Crystal record: Na2AuCuSe2 (C2/m)

Na2AuCuSe2 was modelled from Cs2AuCuSe2 (C2/m; itself a constructed crystal) by replacing Cs by Na.

Method
The geometry is from r2SCAN (our DFT code, 500 eV cutoff) under symmetry constraints. Single-point runs followed with the hybrid HSE06 (VASP). Values from PBEsol (our DFT code) and the machine-learned potential SevenNet-0 follow a separate relaxation.

Computing times, on virtual CPUs of a shared AMD EPYC server
Method | k-points | One run
r2SCAN (our DFT code) | 5×5×5 | 39 s on 1 CPU
PBEsol (our DFT code) | 5×5×5 | 30 s on 1 CPU
r2SCAN+D3(BJ)-ATM (our DFT code) | 5×5×5 | 27 s on 1 CPU
TASK (GPAW) | 5×5×5 | not given
HSE06 (VASP) | 3×3×3 | not given
DD-r2SCANH (VASP) | 3×3×3 | not given
SevenNet-0 | n/a | under 1 s on 1 CPU
One run is the wall time to compute the 6-atom cell from scratch, at fixed geometry with those k-points, plus any analysis of its bands, orbitals and charges, which differs between methods. One run of DD-r2SCANH (VASP) leaves out the run for its permittivity.

A machine-learned potential finds that this structure, once disturbed, distorts and gains at least 14 meV per atom.

Properties
Property | r2SCAN | HSE06 | PBEsol | SevenNet-0
Band gap (eV) | 0.94 | 1.44 | 0.53 | n/a
Formation energy (eV/atom) | −0.674 | n/a | −0.514 | −0.592
Volume per atom (Å³) | 25.34 | n/a | 25.08 | 26.07
Harmonic-mean electron mass (m_e) | 0.320 | n/a | 0.229 | n/a
Harmonic-mean hole mass (m_e) | n/a | n/a | 0.78 | n/a
Highest TO phonon at Γ (cm⁻¹) | 323 | n/a | 327 | 284

In r2SCAN the gap is indirect. Local-orbital LDA in the program SIESTA disagrees on the volume per atom, giving 22.98 Å³.

Stability
At 0 K, r2SCAN finds a vibration that is very soft or unstable.

Structure
The crystal is monoclinic (C2/m). Its primitive cell in extended XYZ format, in Å:
6
Lattice="7.0189 -2.1404 0.023 7.0189 2.1404 0.023 -0.0763 0 5.0598" pbc="T T T"
Cu 0 0 0
Se 1.983 0 1.111
Se 11.978 0 3.994
Na 4.91 0 1.327
Na 9.051 0 3.779
Au -0.038 0 2.53